Relaxed point defects in AgHg2AlS4 (I-42m)

Each is one defect in a periodic cell, named by the atoms that it adds and removes. Nearby atoms may have rearranged, and its site needn't be the most stable one. Unless it was free, the lattice is the bulk crystal's, which may come from another functional.

One interstitial H atom (Ag6Al6HHg12S24, charge +1), loosely relaxed in r2SCAN:
49
Lattice="2.9183 -8.7549 -5.5279 2.9183 8.7549 -5.5279 8.7549 -2.9183 5.5279" pbc="T T T"
Hg 8.725 0.018 -8.258
Hg 5.868 2.891 -8.269
Hg 5.796 -2.95 -8.23
S 7.204 -4.463 -6.729
S 4.519 -1.333 -6.732
S 10.315 -1.329 -6.733
S 7.184 1.337 -6.722
S 4.502 4.449 -6.726
Al 5.88 -5.8 -5.49
Ag 2.939 -2.909 -5.488
Ag 8.769 -2.912 -5.463
Al 5.849 0 -5.484
Al 11.685 -0.009 -5.508
Ag 8.757 2.909 -5.471
Al 5.823 5.831 -5.518
Ag 3.314 -8.361 -5.107
S 4.515 1.352 -4.268
S 7.14 4.492 -4.257
S 7.168 -7.175 -4.238
S 4.505 -4.508 -4.246
S 10.324 -4.525 -4.23
S 12.976 -1.371 -4.235
S 7.161 -1.346 -4.237
S 10.343 1.304 -4.249
S 4.476 7.134 -4.244
Hg 3.003 -0.013 -2.752
Hg 8.721 -5.838 -2.712
Hg 11.653 -2.973 -2.688
Hg 5.846 -2.939 -2.724
Hg 8.746 -0.031 -2.738
Hg 5.805 2.913 -2.706
S 9.884 4.059 -1.445
S 1.684 1.648 -1.287
S 10.088 -7.404 -1.191
S 7.409 -4.261 -1.189
S 4.251 -1.602 -1.213
S 10.085 -1.598 -1.225
S 7.385 1.539 -1.232
H 10.623 4.811 -0.563
Al 8.754 -2.922 0.023
Ag 5.807 -0.019 0.044
Ag 11.633 -0.028 0.029
Al 8.664 2.829 0.082
S 10.116 -4.215 1.277
S 7.473 -1.546 1.275
S 10.083 1.572 1.28
Hg 8.982 -5.982 2.636
Hg 5.672 -2.677 2.585
Hg 8.743 0.04 2.848

One interstitial H atom (Ag6Al6HHg12S24, charge -1), loosely relaxed in r2SCAN:
49
Lattice="2.9183 -8.7549 -5.5279 2.9183 8.7549 -5.5279 8.7549 -2.9183 5.5279" pbc="T T T"
Hg 5.777 -2.799 -8.116
S 7.191 1.349 -7.026
S 7.186 -4.52 -6.817
S 10.322 -1.322 -6.841
S 4.515 4.457 -6.838
S 4.68 -1.153 -6.596
Al 5.854 -5.83 -5.563
Ag 8.839 -3.006 -5.569
Ag 2.977 -2.789 -5.62
Ag 8.664 2.836 -5.602
Al 5.818 5.795 -5.563
Al 6.172 0.349 -5.215
S 4.487 -4.493 -4.361
S 7.199 -7.157 -4.32
S 7.194 -1.511 -4.304
S 12.915 -1.4 -4.324
H 7.114 1.302 -4.278
S 10.312 1.288 -4.317
S 4.303 1.357 -4.31
S 7.137 4.477 -4.304
S 4.455 7.094 -4.33
S 10.396 -4.477 -4.208
Hg 5.824 -8.814 -2.915
Hg 2.861 -5.868 -2.939
Hg 8.749 -5.821 -2.768
Hg 5.822 -2.992 -2.763
Hg 2.868 -0.054 -2.782
Hg 8.646 -0.041 -2.817
Hg 5.798 2.792 -2.811
Hg 11.613 2.834 -2.777
Hg 8.701 5.787 -2.79
Hg 11.76 -2.975 -2.561
S 4.236 -1.615 -1.269
S 10.046 -1.587 -1.25
S 10.062 4.218 -1.263
S 10.101 -7.408 -1.237
S 7.402 -4.285 -1.213
S 1.577 1.563 -1.232
S 7.43 1.577 -1.188
Al 8.738 -8.764 -0.038
Al 8.742 -2.926 0.004
Ag 5.84 -0.055 -0.017
Ag 11.564 0.089 -0.037
Al 8.752 2.916 0.048
Ag 11.638 5.807 -0.009
S 10.033 -4.3 1.242
S 7.42 -1.606 1.276
S 10.105 1.644 1.331
Hg 8.763 -0.003 2.774

Na in place of one Hg atom (Ag6Al6Hg11NaS24, charge +1), relaxed in r2SCAN:
48
Lattice="2.9183 -8.7549 -5.5279 2.9183 8.7549 -5.5279 8.7549 -2.9183 5.5279" pbc="T T T"
Hg 6.023 -3.013 -8.418
Na 5.765 2.912 -8.248
S 10.132 -1.337 -6.908
S 7.277 -4.525 -6.823
S 4.686 -1.488 -6.73
S 7.135 1.341 -6.684
S 4.471 4.541 -6.686
Al 5.904 -5.824 -5.594
Al 11.238 0.018 -5.592
Ag 8.654 -2.865 -5.494
Al 5.913 -0.043 -5.465
Ag 8.636 2.981 -5.519
Al 5.764 5.908 -5.506
Ag 3.022 -2.976 -5.433
S 7.22 -7.178 -4.306
S 4.581 -4.614 -4.286
S 10.45 -4.335 -4.29
S 4.503 1.299 -4.325
S 7.107 4.576 -4.264
S 4.439 7.31 -4.329
S 10.236 1.416 -4.215
S 7.113 -1.414 -4.135
Hg 8.476 -5.373 -3.17
Hg 3.007 -0.134 -2.868
Hg 5.641 -8.572 -2.793
Hg 8.664 0.02 -2.777
Hg 5.88 2.842 -2.844
Hg 5.652 -3.038 -2.69
Hg 11.763 2.903 -2.682
Hg 8.703 5.805 -2.724
Hg 11.522 -3.334 -2.209
S 1.743 1.551 -1.349
S 10.079 4.272 -1.262
S 7.425 -4.298 -1.199
S 4.264 -1.563 -1.189
S 10.076 -1.581 -1.228
S 7.42 1.608 -1.201
S 10.323 -7.917 -0.834
Al 8.751 -2.928 0.026
Ag 5.885 -0.02 0.023
Ag 11.66 0.022 0.008
Al 8.769 2.95 -0.001
S 10.313 -9.535 0.566
S 10.089 -4.315 1.203
S 7.404 -1.632 1.278
S 10.06 1.623 1.28
Hg 8.911 -0.144 2.647
Ag 8.775 -2.842 5.324

Na in place of one Hg atom (Ag6Al6Hg11NaS24, charge +3), relaxed in r2SCAN:
48
Lattice="2.9183 -8.7549 -5.5279 2.9183 8.7549 -5.5279 8.7549 -2.9183 5.5279" pbc="T T T"
Hg 6.001 -2.968 -8.33
Na 5.727 2.878 -8.241
S 10.117 -1.317 -6.926
S 7.294 -4.504 -6.811
S 7.134 1.329 -6.666
S 4.444 4.557 -6.7
S 4.653 -1.511 -6.62
Al 5.896 -5.802 -5.629
Al 11.23 0.014 -5.594
Ag 8.699 -2.866 -5.475
Ag 2.939 2.934 -5.52
Ag 8.669 2.936 -5.528
Al 5.762 5.888 -5.513
Ag 2.964 -3.026 -5.405
Al 5.919 -0.038 -5.415
S 7.19 -7.163 -4.338
S 4.55 -4.609 -4.311
S 10.465 -4.325 -4.256
S 4.492 1.308 -4.303
S 7.129 4.55 -4.304
S 4.429 7.296 -4.337
S 10.237 1.393 -4.199
S 7.157 -1.401 -4.12
Hg 8.472 -5.364 -3.187
Hg 5.876 2.868 -2.861
Hg 5.622 -8.56 -2.824
Hg 3.02 -0.133 -2.821
Hg 5.677 -3.003 -2.747
Hg 8.652 0.034 -2.689
Hg 8.661 5.796 -2.701
Hg 11.524 -3.342 -2.175
S 1.698 1.558 -1.348
S 7.395 -4.301 -1.214
S 4.273 -1.575 -1.176
S 10.09 -1.564 -1.207
S 7.402 1.645 -1.161
S 10.084 4.297 -1.248
S 10.359 -7.949 -0.792
Al 8.73 -2.924 -0.011
Ag 5.862 0.005 0.012
Al 8.777 2.971 0.029
S 10.328 -9.607 0.482
S 10.098 -4.301 1.165
S 7.372 -1.632 1.249
S 10.123 1.654 1.263
Hg 8.993 -0.184 2.481
Hg 8.852 -5.833 2.792
Ag 8.812 -2.888 5.316

Na in place of one Hg atom (Ag6Al6Hg11NaS24, charge +2, atomic moments summing to 0.8 μB), relaxed in r2SCAN:
48
Lattice="2.9183 -8.7549 -5.5279 2.9183 8.7549 -5.5279 8.7549 -2.9183 5.5279" pbc="T T T"
Hg 6.021 -2.989 -8.377
Na 5.755 2.891 -8.266
S 10.13 -1.328 -6.92
S 7.297 -4.516 -6.831
S 4.673 -1.501 -6.681
S 7.135 1.335 -6.687
S 4.471 4.546 -6.713
Al 5.91 -5.805 -5.62
Al 11.24 0.016 -5.599
Ag 8.682 -2.873 -5.484
Ag 2.938 2.939 -5.529
Ag 8.652 2.952 -5.527
Al 5.769 5.895 -5.523
Ag 2.99 -2.996 -5.425
Al 5.922 -0.042 -5.446
S 7.211 -7.16 -4.325
S 4.568 -4.601 -4.314
S 10.473 -4.325 -4.278
S 4.505 1.302 -4.317
S 7.119 4.561 -4.292
S 4.446 7.301 -4.337
S 10.247 1.403 -4.213
S 7.138 -1.414 -4.135
Hg 8.487 -5.354 -3.187
Hg 3.017 -0.132 -2.855
Hg 5.89 2.844 -2.856
Hg 5.647 -8.563 -2.812
Hg 5.667 -3.021 -2.713
Hg 8.658 0.025 -2.75
Hg 8.68 5.8 -2.726
Hg 11.528 -3.324 -2.191
S 1.727 1.554 -1.347
S 10.085 4.289 -1.261
S 7.412 -4.3 -1.211
S 4.272 -1.564 -1.19
S 10.084 -1.564 -1.222
S 7.423 1.625 -1.184
S 10.351 -7.937 -0.82
Al 8.743 -2.921 0
Ag 5.874 -0.004 0.012
Al 8.782 2.96 0.011
S 10.33 -9.581 0.502
S 10.095 -4.305 1.177
S 7.392 -1.629 1.261
S 10.105 1.642 1.266
Hg 8.969 -0.164 2.549
Hg 8.851 -5.842 2.818
Ag 8.812 -2.882 5.315

Na in place of one Hg atom (Ag12Al12Hg23NaS48, charge -1), relaxed in r2SCAN:
96
Lattice="-8.7549 -8.7549 -5.5279 8.7549 -8.7549 -5.5279 5.8366 -5.8366 11.0558" pbc="T T T"
Na 0.002 -14.564 -8.286
S 4.503 -13 -6.764
S 1.337 -16.187 -6.702
S -1.353 -12.979 -6.69
Al 0.042 -17.54 -5.512
Ag 2.895 -14.571 -5.515
Al -5.837 -11.657 -5.522
Al 5.837 -11.667 -5.522
Al -0.052 -11.635 -5.498
Ag 2.914 -8.781 -5.507
S 4.502 -16.176 -4.263
S 1.305 -12.972 -4.256
S 7.176 -12.992 -4.266
S -7.163 -10.32 -4.283
S 4.521 -10.345 -4.253
S -4.507 -7.163 -4.294
S 1.338 -7.16 -4.262
S 7.152 -7.171 -4.335
S -1.343 -10.28 -4.23
Hg 2.912 -17.526 -2.772
Hg -0.006 -14.591 -2.779
Hg 5.846 -14.589 -2.758
Hg -2.94 -11.651 -2.759
Hg 2.922 -11.672 -2.77
Hg 8.774 -11.641 -2.764
Hg 5.914 -8.699 -2.804
Hg -2.94 -5.834 -2.771
Hg 2.95 -5.829 -2.763
Hg -5.915 -8.664 -2.731
Hg 0.005 -8.729 -2.723
S 4.218 -19.116 -1.255
S 1.582 -15.924 -1.262
S 7.423 -15.931 -1.252
S -1.595 -13.256 -1.258
S 4.246 -13.263 -1.251
S -4.263 -10.062 -1.259
S 4.262 -7.431 -1.253
S 1.597 -4.247 -1.25
S 1.593 -10.083 -1.235
S 7.426 -10.087 -1.239
S -1.599 -7.397 -1.226
Ag 5.846 -23.302 -0.01
Ag 0.006 -17.512 -0.002
Ag 5.81 -17.531 0.007
Al -2.917 -14.588 -0.001
Al 2.917 -14.602 -0.006
Al 8.757 -14.604 0.002
Ag -5.823 -11.671 -0.015
Ag -0.007 -11.67 -0.007
Ag 5.844 -11.675 -0.02
Al -2.931 -8.754 0.003
Al 2.931 -8.748 -0.002
Ag 5.844 -5.854 0.002
Ag 0.006 -5.819 0.006
S 1.588 -19.087 1.238
S 7.451 -19.072 1.173
S -1.583 -15.922 1.245
S 4.226 -15.94 1.249
S 1.586 -13.26 1.231
S 7.396 -13.285 1.237
S -1.596 -10.09 1.248
S 4.268 -10.085 1.236
S 1.59 -7.42 1.247
S 10.07 -15.931 1.266
S 10.081 -10.143 1.283
S 7.439 -7.449 1.261
S 4.243 -4.243 1.258
Hg 2.943 -11.688 2.737
Hg 2.967 -17.578 2.824
Hg 8.691 -17.594 2.75
Hg 0.003 -14.587 2.767
Hg 5.837 -14.643 2.763
Hg 11.654 -14.603 2.758
Hg -2.931 -11.672 2.783
Hg 8.716 -11.706 2.767
Hg -0.011 -8.753 2.754
Hg 5.847 -8.754 2.76
Hg 2.913 -5.833 2.77
S 1.384 -10.327 4.226
S 1.326 -16.179 4.267
S 7.168 -16.185 4.299
S -1.3 -12.975 4.259
S 4.519 -13.015 4.269
S 10.295 -13.033 4.262
S 7.159 -10.345 4.287
S 4.509 -7.168 4.277
S 1.326 -4.505 4.279
Ag 2.906 -14.586 5.516
Al 5.833 -11.679 5.536
Al 11.64 -11.72 5.518
Al 0.035 -11.618 5.503
Ag 2.912 -8.735 5.535
S 4.502 -10.339 6.779
S 4.504 -4.508 6.781
Hg 5.838 -8.754 8.302
S 4.253 -7.419 9.806

Li in place of one Al atom (Ag6Al5Hg12LiS24), relaxed in r2SCAN:
48
Lattice="2.9183 -8.7549 -5.5279 2.9183 8.7549 -5.5279 8.7549 -2.9183 5.5279" pbc="T T T"
Hg 5.937 -2.931 -8.326
S 6.591 0.762 -7.218
S 5.126 -0.712 -7.145
S 10.267 -1.321 -6.923
S 4.533 4.421 -6.862
S 7.146 -4.395 -6.664
Al 5.784 -5.757 -5.496
Ag 8.924 -2.944 -5.507
Ag 2.91 3.092 -5.426
Li 5.935 0.093 -5.027
S 12.898 -1.357 -4.481
S 4.491 7.079 -4.471
S 7.141 -7.117 -4.294
S 10.264 1.23 -4.257
S 10.404 -4.5 -4.216
S 4.532 -4.433 -4.176
S 7.379 -1.461 -4.229
S 4.374 1.501 -4.18
S 7.09 4.403 -4.245
Hg 5.807 -8.829 -2.995
Hg 2.802 -5.871 -2.994
Hg 8.716 -5.781 -2.799
Hg 11.648 -2.818 -2.77
Hg 11.657 2.846 -2.811
Hg 5.963 -2.761 -2.72
Hg 3.035 0.1 -2.678
Hg 8.659 -0.144 -2.606
Hg 5.695 2.824 -2.591
S 10.013 -7.432 -1.331
S 10.071 4.224 -1.313
S 7.499 -4.233 -1.2
S 4.282 -1.616 -1.215
S 1.557 1.616 -1.16
S 7.448 1.602 -1.174
S 10.218 -1.567 -1.121
Al 8.642 -8.74 -0.115
Al 2.959 -3.023 -0.076
Ag 11.629 5.787 -0.084
Al 8.858 -2.936 0.044
Ag 5.836 0.009 0.023
Al 8.79 2.945 0.03
Ag 11.309 -6.191 0.389
Ag 6.14 -5.551 0.427
S 7.466 -1.601 1.236
S 10.153 -4.228 1.361
S 10.057 1.643 1.356
Hg 5.809 -2.939 2.669
Hg 8.773 -0.061 2.794

Li in place of one Al atom (Ag12Al11Hg24LiS48, charge -2), relaxed in r2SCAN:
96
Lattice="-8.7549 -8.7549 -5.5279 8.7549 -8.7549 -5.5279 5.8366 -5.8366 11.0558" pbc="T T T"
Ag 0.006 -17.47 -11.027
S -1.573 -15.897 -9.767
Hg 0.145 -14.665 -8.254
S -1.291 -13.006 -6.797
S 4.536 -12.972 -6.809
S 1.444 -16.08 -6.746
Li 0.02 -17.503 -5.529
Ag -2.949 -14.539 -5.515
Ag 2.977 -14.535 -5.517
Al -5.842 -11.651 -5.519
Al 0.017 -11.687 -5.522
Al 5.856 -11.658 -5.544
Ag -2.895 -8.8 -5.535
Ag 2.886 -8.739 -5.507
S 1.447 -18.919 -4.308
S -1.394 -16.078 -4.304
S -4.518 -12.976 -4.26
S 7.206 -12.99 -4.326
S -1.32 -10.354 -4.267
S -7.154 -10.311 -4.282
S 4.521 -10.311 -4.324
S -4.474 -7.164 -4.336
S 1.305 -7.161 -4.253
S 4.527 -16.174 -4.244
S 1.334 -12.995 -4.246
Hg 2.827 -17.563 -2.81
Hg -0.074 -14.67 -2.799
Hg 5.864 -14.532 -2.81
Hg 2.961 -11.643 -2.819
Hg -2.955 -5.867 -2.768
Hg 2.951 -5.859 -2.758
Hg -2.909 -11.691 -2.715
Hg 8.71 -11.535 -2.721
Hg -0.009 -8.777 -2.734
Hg 5.983 -8.833 -2.706
Hg -5.902 -8.649 -2.714
S 4.228 -13.272 -1.266
S -4.231 -10.054 -1.272
S 4.269 -7.433 -1.271
S 1.606 -4.227 -1.271
S 4.261 -19.057 -1.188
S 1.584 -15.919 -1.24
S 7.44 -15.876 -1.25
S -1.565 -13.235 -1.187
S 7.351 -10.184 -1.199
S 1.614 -10.083 -1.244
S -1.582 -7.407 -1.241
Al 2.942 -20.427 0.03
Ag 5.841 -17.422 0.003
Al -2.908 -14.575 0.035
Al 2.908 -14.592 -0.002
Al 8.782 -14.554 0.007
Ag -5.761 -11.713 0.008
Ag 5.789 -11.727 0.001
Ag 0.037 -11.645 0.031
Al -2.924 -8.741 0.01
Al 2.945 -8.741 0.003
Ag 0.037 -5.823 -0.018
S 1.585 -19.082 1.249
S 7.437 -19.054 1.196
S 1.612 -7.397 1.247
S -1.57 -15.924 1.264
S 4.25 -15.884 1.281
S 10.1 -15.896 1.272
S -4.212 -13.263 1.315
S 1.606 -13.249 1.274
S 7.465 -13.24 1.281
S -1.578 -10.069 1.263
S 4.276 -10.05 1.274
Hg 8.752 -17.52 2.747
Hg 8.858 -11.536 2.729
Hg 5.958 -8.635 2.735
Hg 2.96 -17.536 2.776
Hg -0.003 -14.571 2.778
Hg 5.9 -14.562 2.765
Hg 11.639 -14.533 2.805
Hg -2.949 -11.6 2.81
Hg 2.966 -11.634 2.76
Hg 0 -8.697 2.76
Hg 2.948 -5.833 2.823
S 1.332 -16.182 4.262
S 7.185 -16.186 4.284
S -1.318 -12.97 4.278
S 4.504 -13.014 4.291
S 10.332 -12.994 4.339
S 7.148 -10.356 4.273
S 1.346 -10.307 4.254
S 4.505 -7.169 4.348
S 1.337 -4.483 4.26
Al 5.831 -11.668 5.533
Al 0.031 -11.638 5.511
Ag 8.739 -8.767 5.494
Ag 2.91 -8.761 5.57
S 4.505 -10.347 6.802
Hg 5.822 -8.736 8.302
S 4.262 -7.391 9.805

Co in place of one Al atom (Ag6Al5CoHg12S24, atomic moments summing to 3.5 μB), relaxed in r2SCAN:
48
Lattice="2.9183 -8.7549 -5.5279 2.9183 8.7549 -5.5279 8.7549 -2.9183 5.5279" pbc="T T T"
Ag 5.836 0.005 -11.027
Hg 5.784 -2.898 -8.298
Hg 8.744 0.022 -8.266
S 7.165 -4.491 -6.777
S 10.354 -1.333 -6.771
S 7.156 1.319 -6.761
S 4.513 4.492 -6.768
S 4.533 -1.315 -6.748
Al 5.84 -5.831 -5.53
Ag 2.938 -2.898 -5.545
Ag 8.742 -2.905 -5.53
Co 5.849 0.01 -5.532
Al 11.685 -0.004 -5.511
Ag 2.94 2.902 -5.51
S 7.166 -7.18 -4.288
S 4.509 -4.493 -4.288
S 10.338 -4.514 -4.291
S 7.154 -1.321 -4.301
S 4.524 1.307 -4.298
S 10.337 1.327 -4.28
S 7.16 4.491 -4.287
S 4.51 7.162 -4.264
S 12.998 -1.339 -4.246
Hg 8.753 -5.857 -2.776
Hg 2.965 -5.847 -2.767
Hg 5.873 -2.894 -2.771
Hg 8.747 -0.053 -2.784
Hg 2.918 0.034 -2.789
Hg 5.785 2.904 -2.775
Hg 8.738 5.813 -2.769
Hg 11.679 -2.976 -2.736
Hg 11.674 2.895 -2.744
S 7.427 -4.258 -1.253
S 4.244 -1.583 -1.268
S 7.43 1.585 -1.279
S 10.095 -7.423 -1.241
S 10.094 -1.592 -1.232
S 1.583 1.583 -1.243
S 10.098 4.255 -1.244
Ag 5.834 -5.851 -0.022
Al 2.923 -2.91 -0.001
Al 8.754 -2.925 0.01
Ag 5.838 0.003 -0.038
Al 8.755 2.911 -0.021
S 7.406 -1.596 1.244
S 10.075 1.57 1.242
S 10.078 -4.264 1.255
Hg 8.736 -0.022 2.765

Co in place of one Al atom (Ag6Al5CoHg12S24, charge +2, atomic moments summing to 1.9 μB), relaxed in r2SCAN:
48
Lattice="2.9183 -8.7549 -5.5279 2.9183 8.7549 -5.5279 8.7549 -2.9183 5.5279" pbc="T T T"
Hg 5.809 -2.929 -8.323
Hg 8.769 -0.004 -8.249
S 7.178 -4.487 -6.762
S 10.336 -1.357 -6.753
S 4.498 4.486 -6.761
S 4.558 -1.319 -6.732
S 7.127 1.315 -6.744
Ag 2.986 -2.878 -5.557
Ag 2.935 -8.706 -5.507
Al 5.849 -5.857 -5.537
Ag 8.715 -2.879 -5.51
Co 5.847 0.019 -5.536
Al 11.681 -0.018 -5.51
Ag 2.97 2.879 -5.492
S 4.508 -4.492 -4.3
S 10.325 -4.501 -4.285
S 7.132 -1.286 -4.324
S 4.55 1.286 -4.315
S 10.329 1.342 -4.297
S 7.178 4.476 -4.312
S 4.506 7.184 -4.258
S 7.16 -7.184 -4.249
S 13.002 -1.348 -4.228
Hg 8.791 -5.873 -2.759
Hg 2.926 -5.807 -2.778
Hg 5.862 -2.895 -2.772
Hg 2.882 -0.004 -2.797
Hg 8.766 -0.006 -2.779
Hg 5.825 2.931 -2.772
Hg 8.746 5.783 -2.768
Hg 11.669 -2.979 -2.72
Hg 11.656 2.911 -2.739
S 7.407 -4.262 -1.274
S 4.243 -1.579 -1.277
S 1.593 1.579 -1.279
S 7.415 1.575 -1.263
S 10.115 -7.424 -1.201
S 10.1 -1.578 -1.235
S 10.11 4.266 -1.216
Ag 5.836 -5.884 -0.069
Al 2.919 -2.908 0.008
Al 8.731 -2.914 -0.005
Ag 5.808 0.023 -0.019
Al 8.758 2.91 -0.005
S 10.085 -4.281 1.204
S 7.38 -1.597 1.238
S 10.085 1.551 1.245
Hg 8.703 -0.019 2.749

Co in place of one Al atom (Ag6Al5CoHg12S24, charge -2, atomic moments summing to 2 μB), loosely relaxed in r2SCAN:
48
Lattice="2.9183 -8.7549 -5.5279 2.9183 8.7549 -5.5279 8.7549 -2.9183 5.5279" pbc="T T T"
Ag 5.82 -0.016 -11.002
Hg 5.751 -2.888 -8.318
S 7.136 -4.463 -6.767
S 4.463 -1.368 -6.813
S 10.351 -1.308 -6.796
S 4.538 4.485 -6.768
S 7.161 1.313 -6.716
Co 5.789 -0.071 -5.603
Al 5.822 -5.794 -5.518
Ag 8.731 -2.86 -5.519
Al 11.67 0.004 -5.517
Ag 2.983 2.885 -5.487
Ag 8.733 2.897 -5.55
Al 5.853 5.83 -5.516
S 7.169 -7.163 -4.314
S 4.516 -4.461 -4.259
S 10.314 -4.517 -4.336
S 7.138 -1.292 -4.341
S 12.995 -1.308 -4.255
S 4.561 1.284 -4.339
S 10.334 1.321 -4.269
S 7.154 4.48 -4.257
S 4.531 7.156 -4.259
Hg 8.747 -5.823 -2.786
Hg 11.673 -2.983 -2.768
Hg 5.955 -2.815 -2.774
Hg 8.717 -0.139 -2.785
Hg 3.011 0.126 -2.784
Hg 5.702 2.852 -2.765
Hg 11.694 2.869 -2.754
Hg 8.727 5.813 -2.769
Hg 5.78 -8.652 -2.726
Hg 3.049 -5.889 -2.735
S 10.078 -7.417 -1.253
S 7.435 1.582 -1.285
S 7.438 -4.26 -1.22
S 4.24 -1.598 -1.249
S 10.124 -1.613 -1.206
S 1.573 1.588 -1.208
S 10.093 4.24 -1.241
Ag 5.858 -0.011 -0.051
Ag 11.66 -5.809 -0.02
Al 8.79 -2.94 0.028
Al 8.741 2.894 -0.029
S 10.069 1.548 1.207
S 10.102 -4.242 1.312
S 7.43 -1.607 1.25
Hg 8.752 -0.006 2.776

Co in place of one Al atom (Ag6Al5CoHg12S24, charge -1, atomic moments summing to 2.7 μB), relaxed in r2SCAN:
48
Lattice="2.9183 -8.7549 -5.5279 2.9183 8.7549 -5.5279 8.7549 -2.9183 5.5279" pbc="T T T"
Ag 5.833 -0.005 -11.022
Hg 5.762 -2.867 -8.286
Hg 8.704 0.057 -8.265
S 7.156 -4.486 -6.784
S 10.356 -1.316 -6.795
S 4.525 4.492 -6.785
S 4.504 -1.338 -6.747
S 7.184 1.34 -6.742
Al 5.838 -5.816 -5.528
Ag 8.763 -2.905 -5.537
Co 5.845 0 -5.524
Al 11.677 0 -5.517
Ag 2.929 2.918 -5.523
S 7.17 -7.176 -4.303
S 4.511 -4.495 -4.273
S 10.339 -4.512 -4.297
S 7.177 -1.351 -4.309
S 12.989 -1.331 -4.26
S 4.491 1.333 -4.31
S 10.338 1.319 -4.267
S 7.154 4.488 -4.265
S 4.518 7.153 -4.271
Hg 2.996 -5.891 -2.754
Hg 8.745 -5.842 -2.784
Hg 5.9 -2.874 -2.781
Hg 8.719 -0.088 -2.791
Hg 2.958 0.062 -2.79
Hg 5.741 2.873 -2.779
Hg 11.68 2.886 -2.75
Hg 8.731 5.819 -2.771
Hg 11.707 -2.991 -2.727
S 4.242 -1.598 -1.26
S 7.437 1.591 -1.28
S 10.086 -7.419 -1.249
S 7.433 -4.259 -1.236
S 10.094 -1.6 -1.242
S 1.582 1.584 -1.229
S 10.093 4.25 -1.248
Ag 5.844 -0.003 -0.054
Ag 5.838 -5.841 -0.009
Ag 11.677 -5.823 -0.012
Al 2.925 -2.924 0.001
Al 8.77 -2.928 0.013
Al 8.751 2.908 -0.017
S 7.417 -1.597 1.245
S 10.073 1.572 1.24
S 10.08 -4.255 1.28
Hg 8.75 -0.016 2.77

Co in place of one Al atom (Ag6Al5CoHg12S24, charge +1, atomic moments summing to 2.7 μB), loosely relaxed in r2SCAN:
48
Lattice="2.9183 -8.7549 -5.5279 2.9183 8.7549 -5.5279 8.7549 -2.9183 5.5279" pbc="T T T"
Hg 5.796 -2.921 -8.297
Hg 8.755 0.006 -8.239
S 7.173 -4.501 -6.769
S 10.357 -1.346 -6.752
S 4.506 4.503 -6.765
S 4.548 -1.32 -6.717
S 7.138 1.316 -6.718
Ag 2.931 -8.736 -5.513
Al 5.845 -5.858 -5.536
Ag 2.964 -2.892 -5.538
Ag 8.735 -2.893 -5.518
Co 5.851 0.008 -5.522
Al 11.694 -0.016 -5.497
Ag 2.945 2.905 -5.501
S 7.155 -7.188 -4.255
S 4.501 -4.512 -4.296
S 10.332 -4.515 -4.286
S 7.149 -1.314 -4.318
S 4.537 1.31 -4.33
S 10.338 1.339 -4.296
S 7.169 4.502 -4.304
S 13.006 -1.36 -4.229
S 4.504 7.176 -4.248
Hg 8.778 -5.871 -2.765
Hg 2.933 -5.838 -2.754
Hg 5.859 -2.906 -2.781
Hg 2.896 0.022 -2.814
Hg 8.76 -0.026 -2.79
Hg 5.809 2.924 -2.789
Hg 8.748 5.809 -2.772
Hg 11.667 -2.986 -2.716
Hg 11.661 2.901 -2.74
S 7.42 -4.256 -1.271
S 4.242 -1.57 -1.289
S 1.588 1.577 -1.271
S 7.418 1.578 -1.28
S 10.114 -7.429 -1.214
S 10.092 -1.584 -1.237
S 10.1 4.262 -1.242
Ag 5.839 -5.848 -0.035
Al 2.919 -2.892 -0.002
Al 8.74 -2.914 -0.004
Ag 5.818 0.016 -0.029
Al 8.752 2.913 -0.026
S 10.077 -4.275 1.218
S 7.395 -1.59 1.237
S 10.08 1.571 1.237
Hg 8.726 -0.016 2.749

Cr in place of one Al atom (Ag6Al5CrHg12S24, charge +3), relaxed in r2SCAN:
48
Lattice="2.9183 -8.7549 -5.5279 2.9183 8.7549 -5.5279 8.7549 -2.9183 5.5279" pbc="T T T"
Hg 5.919 -3.097 -8.447
S 7.18 -4.452 -6.717
S 10.353 -1.397 -6.734
S 4.625 -1.237 -6.702
S 7.045 1.243 -6.727
S 4.463 4.485 -6.735
Ag 2.999 -2.835 -5.589
Ag 8.685 2.857 -5.606
Al 5.841 -5.854 -5.531
Cr 5.847 0.009 -5.509
Ag 2.988 2.826 -5.454
Ag 8.703 -2.837 -5.435
S 4.511 -4.462 -4.331
S 10.325 -4.526 -4.284
S 13.037 -1.362 -4.269
S 7.085 -1.222 -4.312
S 4.62 1.246 -4.307
S 10.318 1.339 -4.349
S 7.169 4.485 -4.344
S 4.481 7.195 -4.278
S 7.151 -7.151 -4.235
Hg 2.805 -5.643 -2.893
Hg 11.557 -2.859 -2.861
Hg 6.006 -8.889 -2.826
Hg 11.641 2.899 -2.771
Hg 8.782 5.77 -2.78
Hg 8.813 -5.897 -2.743
Hg 2.736 -0.097 -2.713
Hg 5.76 -3.046 -2.631
Hg 8.934 0.133 -2.648
Hg 5.961 3.1 -2.634
S 7.435 -4.292 -1.269
S 4.243 -1.553 -1.266
S 1.593 1.621 -1.295
S 10.131 -7.422 -1.206
S 10.111 -1.599 -1.211
S 7.398 1.559 -1.232
S 10.116 4.249 -1.242
Al 8.779 -8.776 -0.004
Al 2.903 -2.894 -0.012
Al 8.717 -2.925 0.003
Ag 5.786 0.026 0.03
Al 8.772 2.916 -0.009
S 10.081 -4.297 1.187
S 7.368 -1.597 1.223
S 10.058 1.527 1.24
Hg 8.658 -0.035 2.745
Ag 8.783 -2.883 5.471
